Relaxed surfaces of BaRu2O8 (C2/m)

Miller indices refer to the conventional cell with roughly a = 11.2 Å, b = 5.5 Å, c = 6.9 Å, beta = 111.9°. A slab's termination, or an adsorbate's site, needn't be the most stable one. Unless it was free, the lattice is the bulk crystal's, which may come from another functional.

A (110) slab with H added as an adsorbate (2 Ba, 1 H, 16 O and 4 Ru atoms, net moment 3.1 μB), relaxed in r2SCAN with the first 11 atoms held:
23
Lattice="6.022 0 0 -2.2295 6.3626 0 0 0 24.2125" pbc="T T F"
O 4.547 1.49 6.566
O 1.769 1.41 6.879
Ru 3.222 2.06 7.503
O 3.232 3.78 7.638
O 0.323 5.091 7.956
Ba 3.708 6.35 8.63
O 3.567 1.391 9.052
O 0.658 2.533 9.266
Ru 0.503 4.249 9.451
O -0.947 4.653 10.292
O 1.893 4.881 10.284
O 5.705 0.48 11.443
O 2.287 1.192 11.693
Ru 0.781 1.228 12.549
O 0.465 3.012 12.641
O 4.088 4.274 12.589
Ba 1.675 5.428 13.156
O 4.783 1.508 13.776
Ru 4.785 3.317 13.849
O 1.239 0.447 13.998
O 3.061 3.501 14.753
O -0.197 4.068 14.985
H 2.838 2.708 15.256

A (110) slab (2 Ba, 16 O and 4 Ru atoms, net moment 4 μB), relaxed in r2SCAN with the first 11 atoms held:
22
Lattice="6.022 0 0 -2.2295 6.3626 0 0 0 24.2125" pbc="T T F"
O 4.547 1.49 6.566
O 1.769 1.41 6.879
Ru 3.222 2.06 7.503
O 3.232 3.78 7.638
O 0.323 5.091 7.956
Ba 3.708 6.35 8.63
O 3.567 1.391 9.052
O 0.658 2.533 9.266
Ru 0.503 4.249 9.451
O -0.947 4.653 10.292
O 1.893 4.881 10.284
O 5.561 0.662 11.426
O 2.38 0.891 11.414
Ru 0.93 1.295 12.257
O 0.778 3.01 12.44
O 3.877 4.147 12.655
Ba 1.513 5.558 13.079
O 1.113 0.448 13.749
O 4.223 1.763 14.073
Ru 4.225 3.483 14.205
O -0.34 4.127 14.826
O 2.904 4.058 15.146

A (110) slab with O2H added as an adsorbate (2 Ba, 1 H, 18 O and 4 Ru atoms, net moment 3 μB), relaxed in r2SCAN with the first 11 atoms held:
25
Lattice="6.022 0 0 -2.2295 6.3626 0 0 0 24.2125" pbc="T T F"
O 4.547 1.49 6.566
O 1.769 1.41 6.879
Ru 3.222 2.06 7.503
O 3.232 3.78 7.638
O 0.323 5.091 7.956
Ba 3.708 6.35 8.63
O 3.567 1.391 9.052
O 0.658 2.533 9.266
Ru 0.503 4.249 9.451
O -0.947 4.653 10.292
O 1.893 4.881 10.284
O 5.591 0.675 11.439
O 2.388 0.862 11.4
Ru 0.964 1.313 12.25
O 0.817 3.027 12.375
O 3.941 4.261 12.824
Ba 1.56 5.549 13.108
O 1.15 0.546 13.775
O 4.19 1.8 13.969
Ru 4.261 3.48 14.353
O -0.299 4.205 14.859
O 2.793 4.128 15.147
H 2.816 3.561 16.433
O 4.349 2.575 16.526
O 3.285 2.952 17.179

A (22-1) slab (5 Ba, 40 O and 10 Ru atoms, net moment 10 μB), relaxed in r2SCAN:
55
Lattice="6.022 0 0 -0.7853 12.7967 0 0 0 29.8667" pbc="T T F"
O 4.401 9.702 7.3
O 5.235 7.14 7.975
Ru 4.319 8.504 8.481
O 2.717 8.03 8.909
O 5.136 9.016 9.91
O 2.281 1.508 10.318
O 1.133 4.091 10.342
O 4.332 5.549 10.279
Ba 0.794 6.84 10.416
O 5.513 1.741 10.587
Ru 0.996 2.475 10.922
Ru 4.038 5.299 11.974
O 2.514 6.007 12.338
O 4.213 3.632 12.38
O 3.806 8.774 12.49
O -0.552 12.423 12.517
O 1.263 2.481 12.619
O 1.021 8.606 12.565
O 5.356 6.208 12.687
Ba 3.72 1.028 12.812
O 2.269 11.164 12.818
Ru 2.391 9.473 13.179
Ru -0.271 12.095 14.186
O -0.062 10.425 14.597
O 1.857 0.244 14.764
O -0.111 2.949 14.935
Ba 5.118 7.84 14.933
O 2.647 9.232 14.866
O 4.325 12.731 14.932
O 1.567 6.448 15
O 3.142 2.639 15.103
O 4.276 5.255 15.27
Ru 4.485 3.585 15.681
Ru 1.823 6.207 16.688
O 1.945 4.515 17.049
Ba 1.279 1.855 17.054
O 3.736 0.402 17.248
O 4.879 9.472 17.179
O 4.766 3.256 17.35
O 3.193 7.074 17.302
O 0.408 6.906 17.377
O 1.7 9.673 17.529
O 0.001 12.048 17.487
Ru 0.176 10.38 17.893
Ru 4.003 0.408 18.945
O 5.508 1.142 19.28
O 2.718 1.375 19.548
Ba 3.42 8.84 19.45
O 3.08 11.589 19.525
O -0.118 10.131 19.588
O 5.1 6.664 19.957
O 1.496 7.65 20.958
Ru -0.105 7.176 21.385
O 5.001 8.54 21.892
O -0.187 5.978 22.566

A (110) slab (3 Ba, 24 O and 6 Ru atoms, net moment 6 μB), relaxed in r2SCAN:
33
Lattice="6.022 0 0 -2.2295 6.3626 0 0 0 28.9126" pbc="T T F"
O 4.55 1.465 7.799
O 1.773 1.417 8.144
Ru 3.242 2.054 8.747
O 3.241 3.775 8.871
O 0.335 5.089 9.223
Ba 3.718 6.337 9.876
O 3.598 1.4 10.299
O 0.639 2.525 10.53
Ru 0.506 4.242 10.717
O -0.952 4.639 11.546
O 1.893 4.867 11.547
O 2.356 0.891 12.607
O 5.568 0.633 12.674
Ru 0.93 1.295 13.48
O 0.759 3.007 13.685
O 3.925 4.23 13.938
Ba 1.444 5.54 14.456
O 1.193 0.487 14.975
O 4.359 1.71 15.228
Ru 4.188 3.422 15.433
O -0.45 4.084 16.239
O 2.762 3.826 16.306
O 0.048 0.078 17.366
O 0.995 6.213 17.366
Ru 4.612 0.475 18.196
O 4.479 2.191 18.383
O 1.519 3.317 18.613
Ba -0.83 4.743 19.037
O 2.553 5.99 19.69
O 1.877 0.942 20.041
Ru 1.876 2.663 20.165
O 3.345 3.3 20.768
O 0.568 3.252 21.114

A (11-1) slab (3 Ba, 24 O and 6 Ru atoms, net moment 6 μB), relaxed in r2SCAN with the first 17 atoms held:
33
Lattice="6.022 0 0 1.4442 7.265 0 0 0 30.1851" pbc="T T F"
O 6.048 4.94 12.562
O 3.231 4.783 12.77
Ru 4.615 5.801 12.963
Ru 0.384 1.439 13.106
O 1.768 2.457 13.299
O 4.973 2.3 13.507
O 2.006 7.263 14.052
O 4.87 6.15 14.626
Ba 1.325 4.827 15.093
O 3.802 3.503 15.559
O 0.645 2.391 16.133
O 2.255 0.089 16.678
O 6.905 7.196 16.886
Ru 0.822 0.949 17.079
Ru 4.058 3.853 17.223
O 5.441 4.87 17.415
O 2.625 4.713 17.623
O 1.265 4.195 7.385
Ru 1.031 3.541 8.919
O 1.81 2.004 9.024
O 5.411 3.406 9.421
O 1.906 4.459 10.089
Ba 3.562 2.472 11.193
O 6.157 1.137 11.424
O 4.472 7.23 11.993
O 4.201 2.424 18.192
O 1.072 1.252 18.761
Ba 5.111 7.181 18.992
O 6.767 5.194 20.096
O 3.261 6.248 20.764
O 5.418 0.384 21.161
Ru 1.619 6.112 21.266
O 1.386 5.459 22.8

A (111) slab (5 Ba, 40 O and 10 Ru atoms, net moment 10 μB), relaxed in r2SCAN:
55
Lattice="6.022 0 0 0.1189 8.5862 0 0 0 32.6167" pbc="T T F"
O 4.904 2.079 7.822
O 5.827 7.929 7.953
Ru 5.885 0.892 8.602
O 1.482 1.476 8.647
O 1.472 5.116 8.734
O 4.634 5.304 8.813
Ru 0.075 5.289 9.693
Ba 3.275 2.948 9.982
O 5.208 0.882 10.211
O 5.984 3.86 10.636
O 0.172 6.678 10.697
O 2.797 5.087 11.447
O 3.25 7.843 11.506
O 1.649 1.982 12.063
O 4.195 2.531 12.495
Ru 2.88 6.468 12.472
Ba 5.58 0.174 12.859
O 1.437 6.765 13.345
Ru 2.729 2.179 13.443
O 4.179 6.295 13.6
O 3.247 0.697 14.151
O 2.611 3.654 14.433
O 0.803 1.853 14.586
O 0.289 4.737 15.073
O 5.737 7.568 15.632
Ru 0.667 3.203 15.743
O 2.412 7.768 16.108
Ba 3.793 5.325 16.308
O 5.173 2.882 16.509
Ru 0.896 7.446 16.874
O 1.848 3.081 16.985
O 1.274 5.912 17.544
O 0.641 0.21 18.031
O 4.974 6.995 18.184
O 4.219 1.366 18.465
O 3.406 4.354 19.016
Ru 4.856 8.47 19.174
O 0.126 3.885 19.271
Ba 1.886 1.889 19.758
Ru 4.705 4.182 20.145
O 3.39 8.118 20.121
O 5.817 0.081 20.553
O 4.335 2.806 21.111
O 4.788 5.562 21.169
O 1.391 3.972 21.919
O 1.601 6.789 21.981
O 2.259 1.181 22.406
Ba 4.311 7.701 22.635
Ru 1.489 5.36 22.924
O 2.951 5.345 23.804
O 0.091 5.533 23.883
O 5.984 0.587 23.969
Ru 1.581 1.171 24.014
O 1.758 2.72 24.663
O 2.681 8.571 24.794

A (20-1) slab (3 Ba, 24 O and 6 Ru atoms, net moment 6 μB), relaxed in r2SCAN with the first 15 atoms held:
33
Lattice="5.3182 0 0 2.6591 6.9134 0 0 0 30.5749" pbc="T T F"
O 1.326 1.991 12.798
O 3.992 1.991 12.798
O 3.985 4.993 12.879
O 6.652 4.993 12.879
Ru 5.318 5.085 13.96
O 5.318 6.563 14.866
O 5.318 3.727 15.028
Ba 2.659 2.352 15.287
O 5.318 0.977 15.547
O 2.659 5.054 15.709
Ru 2.659 6.532 16.615
O 3.992 6.624 17.696
O 6.644 6.624 17.696
O 1.326 2.712 17.777
O 3.992 2.712 17.777
O 4.944 0.546 7.236
O 4.357 6.202 8.745
Ru 0.144 0.018 8.754
O 7.064 5.678 9.285
O 5.487 1.37 9.844
O 2.689 2.983 10.52
Ba 5.315 4.191 10.578
O 2.682 0.095 11.171
Ru 2.659 1.712 11.732
Ru 2.659 2.992 18.843
O 2.682 4.609 19.404
Ba 5.315 0.513 19.997
O 2.689 1.72 20.055
O 5.487 3.334 20.731
O 4.405 5.939 21.29
Ru 5.462 4.685 21.821
O 7.016 5.415 21.83
O 4.944 4.158 23.339

A (31-1) slab (4 Ba, 32 O and 8 Ru atoms, net moment 8 μB), relaxed in r2SCAN with the first 20 atoms held:
44
Lattice="7.4071 0 0 2.4146 8.2405 0 0 0 28.1817" pbc="T T F"
O 6.562 2.496 11.643
O 7.832 7.915 12.33
O 1.802 3.218 12.378
Ru 8.225 6.245 12.44
Ba 4.324 4.249 12.616
Ru 7.83 2.253 12.792
O 0.815 0.583 12.901
O 6.846 5.28 12.853
O 2.086 6.002 13.589
O 4.466 1.664 13.801
O 7.265 2.584 14.381
O 4.653 6.487 14.593
O 3.509 3.666 15.28
O 7.3 7.21 15.329
Ru 3.901 1.996 15.39
Ba 0 0 15.566
Ru 5.921 6.245 15.742
O 2.522 1.031 15.803
O 6.313 4.575 15.852
O 5.169 1.753 16.539
O 3.163 1.83 7.621
O 5.287 5.571 7.684
O 2.514 4.21 8.809
O 3.361 7.413 8.802
Ru 4.839 6.548 8.985
Ru 2.715 2.552 9.09
O 6.117 7.699 9.258
O 1.261 1.827 9.662
Ba 6.164 0.417 9.912
O 3.994 2.374 10.257
O 4.702 5.559 10.397
O 8.837 5.982 10.838
O 5.309 6.507 17.344
O 2.036 6.93 17.785
O 7.737 1.875 17.925
Ba 5.567 3.832 18.27
O 3.063 2.422 18.519
O 8.029 4.79 18.924
Ru 1.608 1.697 19.091
Ru 1.899 5.941 19.197
O 1.809 0.039 19.373
O 3.378 5.077 19.38
O 8.859 6.918 20.498
O 1.161 2.419 20.56

A (31-1) slab (6 Ba, 48 O and 12 Ru atoms, net moment 12 μB), relaxed in r2SCAN with the first 20 atoms held:
66
Lattice="7.4071 0 0 2.4146 8.2405 0 0 0 34.0825" pbc="T T F"
O 4.653 6.487 14.593
O 3.509 3.666 15.28
O 7.3 7.21 15.329
Ru 3.901 1.996 15.39
Ba 0 0 15.566
Ru 5.921 6.245 15.742
O 2.522 1.031 15.803
O 6.313 4.575 15.852
O 5.169 1.753 16.539
O 2.557 5.656 16.751
O 5.356 6.576 17.331
O 7.736 2.239 17.543
O 9.007 7.658 18.231
O 2.976 2.961 18.279
Ru 1.992 5.988 18.341
Ba 5.498 3.992 18.516
Ru 1.597 1.996 18.692
O 1.989 0.326 18.802
O 8.02 5.022 18.754
O 3.26 5.745 19.49
O 3.307 2.103 7.526
O 5.293 5.77 7.858
O 2.633 4.533 8.619
O 3.331 7.641 8.803
Ru 2.726 2.871 8.922
Ru 4.795 6.792 9.106
O 1.18 2.243 9.319
O 6.052 7.958 9.35
Ba 6.155 0.668 9.952
O 3.854 2.627 10.21
O 4.593 5.857 10.542
O 8.724 6.155 10.713
O 6.376 2.821 11.565
O 0.784 0.839 11.857
O 1.755 3.511 12.153
Ru 8.213 6.334 12.35
O 7.722 7.994 12.347
Ru 7.84 2.432 12.472
Ba 4.297 4.336 12.699
O 6.902 5.351 12.907
O 2.172 6.195 13.424
O 4.452 1.697 13.789
O 7.45 2.268 14.148
O 5.455 1.724 19.935
O 1.046 2.294 20.294
O 5.741 6.037 20.659
O 8.418 6.881 21.176
Ba 3.615 7.896 21.383
Ru 5.065 1.56 21.61
O 7.598 4.238 21.735
Ru 7.106 5.899 21.733
O 3.743 0.481 21.93
O 4.714 3.152 22.226
O 6.529 1.171 22.518
O 6.596 6.077 23.37
O 3.32 6.375 23.541
O 1.644 1.365 23.872
Ba 6.75 3.324 24.131
O 1.861 4.274 24.732
O 4.318 1.749 24.763
Ru 3.118 5.441 24.977
Ru 2.772 1.12 25.161
O 4.582 4.592 25.279
O 5.28 7.699 25.463
O 2.619 6.462 26.225
O 2.191 1.888 26.556
